Relaxed crystal structures

GaOCl (Pnnm), relaxed in rev-vdW-DF2:
{"group": "Pnnm", "cell": {"a": 3.99, "b": 17.146, "c": 3.295}, "sites": [["Ga", "4g", -0.0017, 0.1922, 0], ["O", "4g", 0.293, 0.2825, 0], ["Cl", "4g", 0.2813, 0.0864, 0]]}

TlOCl (Pmmn), relaxed in rev-vdW-DF2:
{"group": "Pmmn", "origin": 2, "cell": {"a": 3.717, "b": 4.258, "c": 8.168}, "sites": [["Tl", "2b", 0.25, 0.75, 0.1323], ["O", "2a", 0.25, 0.25, 0.0447], ["Cl", "2a", 0.75, 0.75, 0.36]]}

TlOCl (R-3m), relaxed in rev-vdW-DF2:
{"group": "R-3m", "cell": {"a": 3.742, "c": 28.67}, "sites": [["Tl", "6c", 0, 0, 0.1125], ["O", "6c", 0, 0, 0.1986], ["Cl", "6c", 0, 0, 0.3839]]}

BiOCl (P4/nmm), relaxed in rev-vdW-DF2:
{"group": "P4/nmm", "origin": 2, "cell": {"a": 3.914, "c": 7.389}, "sites": [["Bi", "2c", 0.25, 0.25, 0.1717], ["O", "2a", 0.75, 0.25, 0], ["Cl", "2c", 0.25, 0.25, 0.6475]]}

HgCl2 (P-3m1), relaxed in rev-vdW-DF2:
{"group": "P-3m1", "cell": {"a": 3.938, "c": 5.755}, "sites": [["Hg", "1a", 0, 0, 0], ["Cl", "2d", "1/3", "2/3", 0.2552]]}

TlOCl (R-3m), relaxed in r2SCAN+rVV10:
{"group": "R-3m", "cell": {"a": 3.702, "c": 28.518}, "sites": [["Tl", "6c", 0, 0, 0.113], ["O", "6c", 0, 0, 0.1985], ["Cl", "6c", 0, 0, 0.3846]]}
